Relaxed structures from a DFT study of a 5-layer stack of WS2 in AbA CaC AcA CaC AcA stacking; sites lettered from the bottom, anions in capitals

They can include metastable forms, forms that only their symmetry keeps from distorting, and reference structures, such as a clean host or a free molecule. Many lattices were held, and may come from another functional.

A free-standing sheet (10 S and 5 W atoms), relaxed in r2SCAN+rVV10:
15
Lattice="2.7482 -1.5867 0 2.7482 1.5867 0 0 0 43" pbc="T T F"
S 0 0 7.424
W 1.832 0 8.989
S 0 0 10.553
S 3.664 0 13.679
W 0 0 15.244
S 3.664 0 16.809
S 0 0 19.933
W 3.664 0 21.498
S 0 0 23.064
S 3.664 0 26.188
W 0 0 27.753
S 3.664 0 29.318
S 0 0 32.451
W 3.664 0 34.016
S 0 0 35.581

A free-standing sheet (10 S and 5 W atoms), relaxed in rev-vdW-DF2:
15
Lattice="2.7455 -1.5851 0 2.7455 1.5851 0 0 0 43" pbc="T T F"
S 0 0 7.495
W 1.83 0 9.074
S 0 0 10.653
S 3.661 0 13.704
W 0 0 15.284
S 3.661 0 16.864
S 0 0 19.919
W 3.661 0 21.499
S 0 0 23.079
S 3.661 0 26.134
W 0 0 27.714
S 3.661 0 29.294
S 0 0 32.35
W 3.661 0 33.93
S 0 0 35.508

A free-standing sheet (10 S and 5 W atoms), relaxed in optB86b-vdW:
15
Lattice="2.7439 -1.5842 0 2.7439 1.5842 0 0 0 43" pbc="T T F"
S 0 0 7.455
W 1.829 0 9.034
S 0 0 10.613
S 3.659 0 13.681
W 0 0 15.262
S 3.659 0 16.842
S 0 0 19.918
W 3.659 0 21.498
S 0 0 23.078
S 3.659 0 26.154
W 0 0 27.735
S 3.659 0 29.315
S 0 0 32.392
W 3.659 0 33.972
S 0 0 35.551

A free-standing sheet (10 S and 5 W atoms), relaxed in LDA:
15
Lattice="2.7114 -1.5654 0 2.7114 1.5654 0 0 0 43" pbc="T T F"
S 0 0 7.775
W 1.808 0 9.34
S 0 0 10.905
S 3.615 0 13.848
W 0 0 15.414
S 3.615 0 16.981
S 0 0 19.932
W 3.615 0 21.499
S 0 0 23.066
S 3.615 0 26.017
W 0 0 27.584
S 3.615 0 29.15
S 0 0 32.097
W 3.615 0 33.664
S 0 0 35.228
